Relaxed structures from a DFT study of cyclo[C(CH(CH3)2)CH2CH2C(CH3)CHCH] adsorbed on Ru(10-15)

They can include metastable forms and reference structures, such as a clean host or a free molecule. Learned potentials proposed many of the starting structures, and made any amorphous part.

A slab (C10H16Ru100), relaxed in rev-vdW-DF2 with the first 50 atoms held:
126
Lattice="14.2115 0 0 -6.4626 11.9131 0 0 0 25" pbc="T T F"
Ru 7.378 0.919 6
Ru 6.086 3.301 6
Ru 4.793 5.684 6
Ru 3.501 8.067 6
Ru 2.208 10.449 6
Ru 0.273 0.148 6.134
Ru -1.02 2.53 6.134
Ru -2.312 4.913 6.134
Ru -3.605 7.296 6.134
Ru -4.897 9.678 6.134
Ru 4.793 1.058 6.803
Ru 3.501 3.441 6.803
Ru 2.208 5.824 6.803
Ru 0.916 8.206 6.803
Ru -0.377 10.589 6.803
Ru 11.899 0.287 6.937
Ru 10.607 2.67 6.937
Ru 9.314 5.053 6.937
Ru 8.022 7.435 6.937
Ru 6.729 9.818 6.937
Ru 2.208 1.198 7.607
Ru 0.916 3.581 7.607
Ru -0.377 5.963 7.607
Ru -1.669 8.346 7.607
Ru -2.962 10.729 7.607
Ru 9.314 0.427 7.741
Ru 8.022 2.81 7.741
Ru 6.729 5.192 7.741
Ru 5.437 7.575 7.741
Ru 4.144 9.957 7.741
Ru -0.377 1.338 8.411
Ru -1.669 3.72 8.411
Ru -2.962 6.103 8.411
Ru -4.254 8.485 8.411
Ru -5.547 10.868 8.411
Ru 6.729 0.567 8.544
Ru 5.437 2.949 8.544
Ru 4.144 5.332 8.544
Ru 2.852 7.714 8.544
Ru 1.559 10.097 8.544
Ru 11.25 1.477 9.214
Ru 9.957 3.86 9.214
Ru 8.665 6.242 9.214
Ru 7.372 8.625 9.214
Ru 6.08 11.008 9.214
Ru 4.144 0.706 9.348
Ru 2.852 3.089 9.348
Ru 1.559 5.471 9.348
Ru 0.267 7.854 9.348
Ru -1.026 10.237 9.348
Ru 8.676 1.623 10.013
Ru 7.38 3.999 10.01
Ru 6.084 6.385 10.007
Ru 4.789 8.771 10.008
Ru 3.506 11.156 10.014
Ru 1.57 0.852 10.115
Ru 0.276 3.232 10.115
Ru -1.012 5.617 10.118
Ru -2.308 7.996 10.122
Ru -3.601 10.38 10.126
Ru 6.079 1.759 10.798
Ru 4.786 4.142 10.799
Ru 3.495 6.522 10.798
Ru 2.203 8.905 10.798
Ru 0.91 11.288 10.798
Ru 11.877 3.357 10.947
Ru 10.585 5.747 10.943
Ru 9.307 8.119 10.921
Ru 8.007 10.512 10.932
Ru 13.174 0.977 10.953
Ru 3.475 1.889 11.65
Ru 0.897 6.652 11.648
Ru 10.582 1.113 11.749
Ru 9.294 3.507 11.736
Ru 2.182 4.269 11.655
Ru 7.994 5.879 11.711
Ru 6.705 8.261 11.707
Ru -0.402 9.036 11.654
Ru 5.42 10.642 11.73
Ru -1.695 11.419 11.654
Ru 0.876 2.026 12.331
Ru -0.413 4.395 12.324
Ru -1.685 6.775 12.324
Ru -2.994 9.197 12.328
Ru -4.285 11.574 12.326
Ru 7.969 1.242 12.473
Ru 6.675 3.623 12.475
Ru 5.383 6.006 12.474
Ru 4.092 8.388 12.475
Ru 2.801 10.771 12.473
Ru 12.586 2.21 13.098
Ru 11.307 4.569 13.1
Ru 10.005 6.993 13.139
Ru 8.674 9.338 13.107
Ru 7.428 11.745 13.111
Ru 5.484 1.429 13.236
Ru 4.195 3.816 13.238
Ru 2.902 6.202 13.237
Ru 1.608 8.584 13.235
Ru 0.318 10.964 13.238
H -2.555 9.138 14.589
H -0.962 6.81 14.675
H 7.204 7.993 15.006
C 8.271 8.234 15.045
H 11.212 5.257 15.234
C 9.198 7.121 15.159
H -6.29 11.636 15.185
C -3.603 7.332 15.259
C 8.695 9.579 15.27
H 6.643 10.325 15.298
H 8.774 6.129 15.354
C -3.092 8.754 15.495
C 7.657 10.62 15.611
C -1.239 6.431 15.678
H -3.79 10.791 15.736
H -0.681 5.496 15.832
C -2.744 6.194 15.813
C -4.162 9.768 15.916
H -2.304 8.74 16.267
H -0.88 7.167 16.415
H 7.62 10.829 16.699
H -4.318 9.68 17.012
C -3.103 5.89 17.276
H 10.052 5.606 17.382
H -2.481 5.072 17.669
H -2.925 6.782 17.9

A slab (C10H16Ru100), relaxed in rev-vdW-DF2 with the first 50 atoms held:
126
Lattice="14.2115 0 0 -6.4626 11.9131 0 0 0 25" pbc="T T F"
Ru 7.378 0.919 6
Ru 6.086 3.301 6
Ru 4.793 5.684 6
Ru 3.501 8.067 6
Ru 2.208 10.449 6
Ru 0.273 0.148 6.134
Ru -1.02 2.53 6.134
Ru -2.312 4.913 6.134
Ru -3.605 7.296 6.134
Ru -4.897 9.678 6.134
Ru 4.793 1.058 6.803
Ru 3.501 3.441 6.803
Ru 2.208 5.824 6.803
Ru 0.916 8.206 6.803
Ru -0.377 10.589 6.803
Ru 11.899 0.287 6.937
Ru 10.607 2.67 6.937
Ru 9.314 5.053 6.937
Ru 8.022 7.435 6.937
Ru 6.729 9.818 6.937
Ru 2.208 1.198 7.607
Ru 0.916 3.581 7.607
Ru -0.377 5.963 7.607
Ru -1.669 8.346 7.607
Ru -2.962 10.729 7.607
Ru 9.314 0.427 7.741
Ru 8.022 2.81 7.741
Ru 6.729 5.192 7.741
Ru 5.437 7.575 7.741
Ru 4.144 9.957 7.741
Ru -0.377 1.338 8.411
Ru -1.669 3.72 8.411
Ru -2.962 6.103 8.411
Ru -4.254 8.485 8.411
Ru -5.547 10.868 8.411
Ru 6.729 0.567 8.544
Ru 5.437 2.949 8.544
Ru 4.144 5.332 8.544
Ru 2.852 7.714 8.544
Ru 1.559 10.097 8.544
Ru 11.25 1.477 9.214
Ru 9.957 3.86 9.214
Ru 8.665 6.242 9.214
Ru 7.372 8.625 9.214
Ru 6.08 11.008 9.214
Ru 4.144 0.706 9.348
Ru 2.852 3.089 9.348
Ru 1.559 5.471 9.348
Ru 0.267 7.854 9.348
Ru -1.026 10.237 9.348
Ru 8.677 1.623 10.014
Ru 7.377 3.998 10.008
Ru 6.084 6.387 10.008
Ru 4.791 8.771 10.009
Ru 3.504 11.155 10.012
Ru 1.572 0.849 10.12
Ru 0.277 3.232 10.115
Ru -1.013 5.617 10.115
Ru -2.308 7.999 10.128
Ru -3.604 10.383 10.122
Ru 6.078 1.758 10.798
Ru 4.787 4.142 10.798
Ru 3.496 6.522 10.799
Ru 2.203 8.905 10.798
Ru 0.911 11.289 10.797
Ru 13.171 0.985 10.938
Ru 10.595 5.744 10.928
Ru 9.294 8.137 10.922
Ru 8.011 10.505 10.948
Ru 11.88 3.362 10.951
Ru 3.477 1.889 11.65
Ru 0.895 6.65 11.647
Ru 10.583 1.113 11.743
Ru 9.289 3.506 11.731
Ru 2.181 4.268 11.654
Ru 7.992 5.879 11.709
Ru 6.706 8.264 11.715
Ru -0.399 9.034 11.654
Ru 5.414 10.642 11.733
Ru -1.696 11.415 11.654
Ru 0.875 2.027 12.326
Ru -0.408 4.4 12.328
Ru -1.68 6.779 12.322
Ru -2.98 9.158 12.331
Ru -4.285 11.579 12.326
Ru 7.969 1.243 12.473
Ru 6.675 3.622 12.475
Ru 5.383 6.005 12.474
Ru 4.091 8.389 12.475
Ru 2.801 10.77 12.474
Ru 12.59 2.213 13.089
Ru 11.317 4.587 13.109
Ru 9.972 6.936 13.104
Ru 7.406 11.74 13.101
Ru 5.484 1.428 13.235
Ru 4.195 3.817 13.237
Ru 2.901 6.199 13.238
Ru 1.605 8.583 13.236
Ru 8.736 9.341 13.153
Ru 0.318 10.965 13.237
H -2.78 9.491 14.429
H 0.079 0.405 14.914
H -2.576 5.057 15.14
H 8.163 6.362 15.07
C 8.929 7.145 15.066
C 8.473 8.52 15.172
H 9.85 4.672 15.341
C 10.303 6.805 15.258
C -4.818 9.612 15.274
H 6.887 10.75 15.327
H 7.415 8.669 15.414
C -3.327 9.291 15.396
C 10.653 5.38 15.605
H -1.949 7.636 15.636
C 7.641 11.482 15.665
C -3.007 7.866 15.852
H -4.449 11.622 15.884
H -2.849 10.016 16.078
C -5.23 10.86 16.063
H 13.642 0.133 16.491
H 10.861 5.252 16.686
H -3.124 7.813 16.956
C -5.233 10.524 17.567
H 8.173 9.809 17.8
H -4.281 10.072 17.883
H -5.391 11.431 18.169

A slab (C10H16Ru100), relaxed in rev-vdW-DF2 with the first 50 atoms held:
126
Lattice="14.2115 0 0 -6.4626 11.9131 0 0 0 25" pbc="T T F"
Ru 7.378 0.919 6
Ru 6.086 3.301 6
Ru 4.793 5.684 6
Ru 3.501 8.067 6
Ru 2.208 10.449 6
Ru 0.273 0.148 6.134
Ru -1.02 2.53 6.134
Ru -2.312 4.913 6.134
Ru -3.605 7.296 6.134
Ru -4.897 9.678 6.134
Ru 4.793 1.058 6.803
Ru 3.501 3.441 6.803
Ru 2.208 5.824 6.803
Ru 0.916 8.206 6.803
Ru -0.377 10.589 6.803
Ru 11.899 0.287 6.937
Ru 10.607 2.67 6.937
Ru 9.314 5.053 6.937
Ru 8.022 7.435 6.937
Ru 6.729 9.818 6.937
Ru 2.208 1.198 7.607
Ru 0.916 3.581 7.607
Ru -0.377 5.963 7.607
Ru -1.669 8.346 7.607
Ru -2.962 10.729 7.607
Ru 9.314 0.427 7.741
Ru 8.022 2.81 7.741
Ru 6.729 5.192 7.741
Ru 5.437 7.575 7.741
Ru 4.144 9.957 7.741
Ru -0.377 1.338 8.411
Ru -1.669 3.72 8.411
Ru -2.962 6.103 8.411
Ru -4.254 8.485 8.411
Ru -5.547 10.868 8.411
Ru 6.729 0.567 8.544
Ru 5.437 2.949 8.544
Ru 4.144 5.332 8.544
Ru 2.852 7.714 8.544
Ru 1.559 10.097 8.544
Ru 11.25 1.477 9.214
Ru 9.957 3.86 9.214
Ru 8.665 6.242 9.214
Ru 7.372 8.625 9.214
Ru 6.08 11.008 9.214
Ru 4.144 0.706 9.348
Ru 2.852 3.089 9.348
Ru 1.559 5.471 9.348
Ru 0.267 7.854 9.348
Ru -1.026 10.237 9.348
Ru 8.677 1.624 10.015
Ru 7.384 4.005 10.014
Ru 6.087 6.384 10.012
Ru 4.792 8.765 10.007
Ru 3.497 11.156 10.01
Ru 1.567 0.848 10.117
Ru 0.282 3.233 10.117
Ru -1.016 5.618 10.113
Ru -2.309 7.997 10.114
Ru -3.603 10.379 10.128
Ru 6.079 1.758 10.797
Ru 4.787 4.141 10.798
Ru 3.495 6.525 10.798
Ru 2.202 8.905 10.799
Ru 0.909 11.288 10.798
Ru 13.177 0.975 10.946
Ru 11.876 3.361 10.947
Ru 10.593 5.74 10.941
Ru 9.303 8.133 10.945
Ru 7.999 10.518 10.924
Ru 2.186 4.274 11.649
Ru -0.401 9.033 11.648
Ru 10.592 1.112 11.738
Ru 3.474 1.884 11.655
Ru 9.288 3.501 11.749
Ru 8.001 5.885 11.731
Ru 0.892 6.653 11.654
Ru 6.712 8.266 11.71
Ru 5.404 10.646 11.705
Ru -1.698 11.417 11.654
Ru 0.886 2.044 12.318
Ru -0.411 4.409 12.322
Ru -1.698 6.782 12.325
Ru -2.986 9.173 12.33
Ru -4.274 11.534 12.333
Ru 7.968 1.24 12.473
Ru 6.677 3.627 12.474
Ru 5.385 6.006 12.476
Ru 4.089 8.388 12.473
Ru 2.796 10.77 12.475
Ru 12.596 2.237 13.096
Ru 11.305 4.578 13.089
Ru 10.025 6.964 13.106
Ru 8.686 9.337 13.136
Ru 7.406 11.743 13.14
Ru 5.487 1.433 13.237
Ru 4.193 3.814 13.236
Ru 2.905 6.2 13.238
Ru 1.61 8.583 13.238
Ru 0.309 10.965 13.235
H -4.196 11.883 14.712
H 6.411 9.11 14.801
C 7.242 9.808 14.95
H -3.657 7.496 14.962
H 7.877 7.262 15.093
C 6.893 11.195 15.146
C 0.173 0.261 15.273
C 8.53 9.282 15.307
H 5.841 11.453 15.306
H 13.018 1.967 15.405
H 0.547 2.396 15.464
C -4.869 11.713 15.586
C -0.19 1.639 15.769
C 9.894 7.178 15.827
C 8.51 7.829 15.802
H 9.832 6.082 15.883
H -3.715 9.923 15.972
C -4.765 10.249 16.041
H 2.013 0.451 16.375
H -3.713 7.521 16.684
H -0.254 1.655 16.875
H -5.038 10.21 17.115
C 7.85 7.702 17.188
H 6.835 8.126 17.18
H 7.775 6.644 17.478
H 8.436 8.222 17.962

A slab (C10H16Ru100), relaxed in rev-vdW-DF2 with the first 50 atoms held:
126
Lattice="14.2115 0 0 -6.4626 11.9131 0 0 0 25" pbc="T T F"
Ru 7.378 0.919 6
Ru 6.086 3.301 6
Ru 4.793 5.684 6
Ru 3.501 8.067 6
Ru 2.208 10.449 6
Ru 0.273 0.148 6.134
Ru -1.02 2.53 6.134
Ru -2.312 4.913 6.134
Ru -3.605 7.296 6.134
Ru -4.897 9.678 6.134
Ru 4.793 1.058 6.803
Ru 3.501 3.441 6.803
Ru 2.208 5.824 6.803
Ru 0.916 8.206 6.803
Ru -0.377 10.589 6.803
Ru 11.899 0.287 6.937
Ru 10.607 2.67 6.937
Ru 9.314 5.053 6.937
Ru 8.022 7.435 6.937
Ru 6.729 9.818 6.937
Ru 2.208 1.198 7.607
Ru 0.916 3.581 7.607
Ru -0.377 5.963 7.607
Ru -1.669 8.346 7.607
Ru -2.962 10.729 7.607
Ru 9.314 0.427 7.741
Ru 8.022 2.81 7.741
Ru 6.729 5.192 7.741
Ru 5.437 7.575 7.741
Ru 4.144 9.957 7.741
Ru -0.377 1.338 8.411
Ru -1.669 3.72 8.411
Ru -2.962 6.103 8.411
Ru -4.254 8.485 8.411
Ru -5.547 10.868 8.411
Ru 6.729 0.567 8.544
Ru 5.437 2.949 8.544
Ru 4.144 5.332 8.544
Ru 2.852 7.714 8.544
Ru 1.559 10.097 8.544
Ru 11.25 1.477 9.214
Ru 9.957 3.86 9.214
Ru 8.665 6.242 9.214
Ru 7.372 8.625 9.214
Ru 6.08 11.008 9.214
Ru 4.144 0.706 9.348
Ru 2.852 3.089 9.348
Ru 1.559 5.471 9.348
Ru 0.267 7.854 9.348
Ru -1.026 10.237 9.348
Ru 8.674 1.623 10.011
Ru 7.38 4.004 10.012
Ru 6.088 6.387 10.015
Ru 4.79 8.765 10.008
Ru 3.501 11.153 10.007
Ru 1.57 0.849 10.12
Ru 0.278 3.233 10.12
Ru -1.016 5.616 10.116
Ru -2.31 8 10.121
Ru -3.602 10.374 10.122
Ru 6.08 1.758 10.796
Ru 4.788 4.143 10.797
Ru 3.494 6.524 10.798
Ru 2.203 8.905 10.798
Ru 0.91 11.288 10.796
Ru 13.177 0.979 10.935
Ru 11.878 3.363 10.944
Ru 10.592 5.739 10.937
Ru 8.003 10.513 10.939
Ru 9.295 8.141 10.965
Ru 3.478 1.889 11.646
Ru -0.395 9.032 11.647
Ru -1.692 11.412 11.648
Ru 10.581 1.116 11.73
Ru 9.291 3.498 11.739
Ru 2.178 4.269 11.655
Ru 7.996 5.88 11.731
Ru 0.888 6.65 11.651
Ru 6.706 8.264 11.704
Ru 5.405 10.644 11.716
Ru 0.891 2.047 12.319
Ru -0.422 4.402 12.334
Ru -1.709 6.785 12.329
Ru -2.975 9.158 12.333
Ru -4.252 11.561 12.319
Ru 7.969 1.239 12.473
Ru 6.675 3.625 12.475
Ru 5.382 6.003 12.475
Ru 4.085 8.389 12.477
Ru 2.8 10.771 12.474
Ru 12.56 2.2 13.094
Ru 11.305 4.577 13.087
Ru 10.006 6.944 13.106
Ru 7.429 11.765 13.113
Ru 5.483 1.429 13.235
Ru 4.193 3.811 13.236
Ru 2.9 6.195 13.237
Ru 1.608 8.583 13.238
Ru 8.784 9.376 13.224
Ru 0.313 10.965 13.234
H 7.04 8.808 14.016
H -3.647 6.879 15.003
H 5.307 9.945 15.077
H 11.274 0.587 15.191
H 12.666 1.75 15.247
H 8.734 6.618 15.245
C 7.27 9.032 15.156
C -5.096 10.686 15.189
C 6.762 11.543 15.156
C -6.035 11.794 15.15
H 0.819 0.875 15.387
C 8.728 9.328 15.366
H -4.043 10.933 15.363
C 6.292 10.151 15.533
C 12.294 0.74 15.575
H 6.981 8.064 15.596
C 9.674 6.975 15.703
C 9.591 8.413 16.221
H -3.601 8.838 16.207
H 9.936 6.254 16.494
H 6.144 10.125 16.634
H 12.232 0.831 16.678
C 9.083 8.449 17.674
H 8.078 8.004 17.754
H 9.03 9.483 18.045
H 9.755 7.881 18.333
